Relaxed structures from a DFT study of the reaction P (adatom) + As (top layer) → P (top layer) + As (adatom) (an adatom's exchange into the top layer) on clean Si(001)-2×1, with its top layer of As

They can include metastable forms and reference structures, such as a clean host or a free molecule. Learned potentials proposed many of the starting structures, and made any amorphous part.

A slab (As16H32PSi96, net moment 1 μB), relaxed in r2SCAN+rVV10 with the first 64 atoms held:
145
Lattice="15.3748 0 0 0 15.3748 0 0 0 25" pbc="T T F"
H 1.922 0.789 6
H 5.766 0.789 6
H 9.609 0.789 6
H 13.453 0.789 6
H 1.922 3.055 6
H 5.766 3.055 6
H 9.609 3.055 6
H 13.453 3.055 6
H 1.922 4.633 6
H 5.766 4.633 6
H 9.609 4.633 6
H 13.453 4.633 6
H 1.922 6.899 6
H 5.766 6.899 6
H 9.609 6.899 6
H 13.453 6.899 6
H 1.922 8.476 6
H 5.766 8.476 6
H 9.609 8.476 6
H 13.453 8.476 6
H 1.922 10.742 6
H 5.766 10.742 6
H 9.609 10.742 6
H 13.453 10.742 6
H 1.922 12.32 6
H 5.766 12.32 6
H 9.609 12.32 6
H 13.453 12.32 6
H 1.922 14.586 6
H 5.766 14.586 6
H 9.609 14.586 6
H 13.453 14.586 6
Si 1.922 1.922 6.968
Si 5.766 1.922 6.968
Si 9.609 1.922 6.968
Si 13.453 1.922 6.968
Si 1.922 5.766 6.968
Si 5.766 5.766 6.968
Si 9.609 5.766 6.968
Si 13.453 5.766 6.968
Si 1.922 9.609 6.968
Si 5.766 9.609 6.968
Si 9.609 9.609 6.968
Si 13.453 9.609 6.968
Si 1.922 13.453 6.968
Si 5.766 13.453 6.968
Si 9.609 13.453 6.968
Si 13.453 13.453 6.968
Si 0 1.922 8.327
Si 3.844 1.922 8.327
Si 7.687 1.922 8.327
Si 11.531 1.922 8.327
Si 0 5.766 8.327
Si 3.844 5.766 8.327
Si 7.687 5.766 8.327
Si 11.531 5.766 8.327
Si 0 9.609 8.327
Si 3.844 9.609 8.327
Si 7.687 9.609 8.327
Si 11.531 9.609 8.327
Si 0 13.453 8.327
Si 3.844 13.453 8.327
Si 7.687 13.453 8.327
Si 11.531 13.453 8.327
Si 3.887 0 9.684
Si 7.644 0 9.685
Si 11.574 0.001 9.684
Si 15.331 0 9.684
Si 3.882 3.841 9.675
Si 7.655 3.846 9.692
Si 11.563 3.848 9.691
Si 15.338 3.84 9.675
Si 3.884 7.687 9.682
Si 7.644 7.688 9.688
Si 11.574 7.688 9.687
Si 15.334 7.688 9.682
Si 3.88 11.535 9.673
Si 7.658 11.526 9.694
Si 11.561 11.527 9.694
Si 15.34 11.536 9.674
Si 1.922 0 10.932
Si 1.922 3.844 10.932
Si 1.922 7.688 10.931
Si 9.609 7.688 10.944
Si 1.922 11.534 10.932
Si 9.609 15.371 10.935
Si 9.61 3.872 10.974
Si 9.609 11.49 10.985
Si 5.758 3.832 11.131
Si 13.461 3.831 11.13
Si 5.76 7.687 11.148
Si 13.458 7.688 11.148
Si 5.755 11.549 11.126
Si 13.464 11.55 11.126
Si 5.766 0.001 11.154
Si 13.453 0.001 11.152
Si 1.922 1.922 12.228
Si 9.608 1.923 12.232
Si 1.922 5.766 12.227
Si 1.921 9.611 12.227
Si 9.609 13.446 12.235
Si 1.921 13.454 12.228
Si 9.609 5.806 12.291
Si 9.609 9.556 12.315
Si 5.745 5.742 12.539
Si 13.473 5.74 12.535
Si 5.732 9.639 12.528
Si 13.485 9.639 12.527
Si 5.763 1.924 12.566
Si 13.454 1.924 12.564
Si 5.764 13.453 12.566
Si 13.454 13.454 12.565
Si 0.17 1.925 13.742
Si 3.672 1.923 13.743
Si 7.857 1.921 13.746
Si 11.36 1.921 13.745
Si 7.798 5.747 13.749
Si 11.422 5.746 13.747
Si 0.171 5.763 13.738
Si 3.671 5.765 13.74
Si 0.172 9.613 13.739
Si 3.669 9.613 13.739
Si 7.855 13.446 13.748
Si 11.362 13.446 13.747
Si 0.172 13.453 13.743
Si 3.671 13.453 13.742
Si 7.773 9.621 13.752
Si 11.444 9.621 13.753
As 0.642 0.002 15.17
As 3.199 0.002 15.17
As 0.642 3.845 15.169
As 3.2 3.845 15.17
As 8.332 3.842 15.177
As 10.891 3.842 15.176
As 0.637 7.688 15.163
As 3.205 7.689 15.165
As 7.613 7.676 15.203
As 11.612 7.676 15.2
As 0.644 11.531 15.17
As 3.202 11.531 15.17
As 8.33 11.525 15.182
As 10.887 11.525 15.184
As 8.332 15.371 15.172
As 10.887 15.372 15.171
P 9.614 8.161 16.263

A slab (As16H32PSi96, net moment 1 μB), relaxed in r2SCAN+rVV10 with the first 64 atoms held:
145
Lattice="15.3748 0 0 0 15.3748 0 0 0 25" pbc="T T F"
H 1.922 0.789 6
H 5.766 0.789 6
H 9.609 0.789 6
H 13.453 0.789 6
H 1.922 3.055 6
H 5.766 3.055 6
H 9.609 3.055 6
H 13.453 3.055 6
H 1.922 4.633 6
H 5.766 4.633 6
H 9.609 4.633 6
H 13.453 4.633 6
H 1.922 6.899 6
H 5.766 6.899 6
H 9.609 6.899 6
H 13.453 6.899 6
H 1.922 8.476 6
H 5.766 8.476 6
H 9.609 8.476 6
H 13.453 8.476 6
H 1.922 10.742 6
H 5.766 10.742 6
H 9.609 10.742 6
H 13.453 10.742 6
H 1.922 12.32 6
H 5.766 12.32 6
H 9.609 12.32 6
H 13.453 12.32 6
H 1.922 14.586 6
H 5.766 14.586 6
H 9.609 14.586 6
H 13.453 14.586 6
Si 1.922 1.922 6.968
Si 5.766 1.922 6.968
Si 9.609 1.922 6.968
Si 13.453 1.922 6.968
Si 1.922 5.766 6.968
Si 5.766 5.766 6.968
Si 9.609 5.766 6.968
Si 13.453 5.766 6.968
Si 1.922 9.609 6.968
Si 5.766 9.609 6.968
Si 9.609 9.609 6.968
Si 13.453 9.609 6.968
Si 1.922 13.453 6.968
Si 5.766 13.453 6.968
Si 9.609 13.453 6.968
Si 13.453 13.453 6.968
Si 0 1.922 8.327
Si 3.844 1.922 8.327
Si 7.687 1.922 8.327
Si 11.531 1.922 8.327
Si 0 5.766 8.327
Si 3.844 5.766 8.327
Si 7.687 5.766 8.327
Si 11.531 5.766 8.327
Si 0 9.609 8.327
Si 3.844 9.609 8.327
Si 7.687 9.609 8.327
Si 11.531 9.609 8.327
Si 0 13.453 8.327
Si 3.844 13.453 8.327
Si 7.687 13.453 8.327
Si 11.531 13.453 8.327
Si 3.888 0 9.685
Si 7.644 0 9.686
Si 11.571 0 9.687
Si 15.33 0 9.685
Si 3.881 3.84 9.676
Si 7.657 3.848 9.693
Si 11.562 3.848 9.693
Si 15.339 3.839 9.675
Si 3.882 7.687 9.678
Si 7.643 7.687 9.685
Si 11.579 7.687 9.683
Si 15.334 7.687 9.681
Si 3.881 11.535 9.676
Si 7.657 11.527 9.693
Si 11.562 11.527 9.693
Si 15.339 11.535 9.675
Si 1.921 0 10.932
Si 9.607 0 10.942
Si 1.922 3.843 10.932
Si 1.921 7.687 10.933
Si 9.613 7.687 10.932
Si 1.922 11.532 10.932
Si 9.609 3.878 10.981
Si 9.609 11.496 10.981
Si 5.758 3.832 11.131
Si 13.463 3.829 11.128
Si 5.755 7.687 11.141
Si 13.46 7.687 11.147
Si 5.758 11.543 11.131
Si 13.463 11.546 11.128
Si 5.767 0 11.155
Si 13.45 0 11.155
Si 1.921 1.921 12.228
Si 9.606 1.929 12.24
Si 1.923 5.765 12.229
Si 1.923 9.61 12.229
Si 9.606 13.446 12.24
Si 1.921 13.453 12.228
Si 9.613 5.817 12.296
Si 9.613 9.557 12.297
Si 5.738 5.746 12.532
Si 13.481 5.739 12.532
Si 5.737 9.629 12.531
Si 13.481 9.636 12.532
Si 5.762 1.925 12.568
Si 13.453 1.924 12.567
Si 5.763 13.45 12.568
Si 13.454 13.451 12.567
Si 0.171 1.923 13.744
Si 3.67 1.923 13.744
Si 0.173 5.764 13.74
Si 3.672 5.765 13.742
Si 7.788 5.801 13.743
Si 11.434 5.762 13.746
Si 0.173 9.611 13.74
Si 3.671 9.609 13.742
Si 7.787 9.574 13.743
Si 11.435 9.612 13.747
Si 0.171 13.452 13.744
Si 3.67 13.452 13.744
Si 7.852 1.937 13.753
Si 11.36 1.927 13.75
Si 7.852 13.438 13.753
Si 11.361 13.447 13.75
P 7.605 7.688 15.065
As 0.643 0 15.17
As 3.2 0 15.17
As 8.33 0 15.178
As 10.885 0 15.176
As 0.643 3.845 15.17
As 3.2 3.845 15.17
As 8.328 3.88 15.177
As 10.885 3.858 15.175
As 0.636 7.688 15.165
As 3.205 7.687 15.168
As 11.643 7.687 15.195
As 0.643 11.53 15.17
As 3.2 11.53 15.17
As 8.328 11.495 15.177
As 10.885 11.516 15.175
As 9.501 7.697 16.404
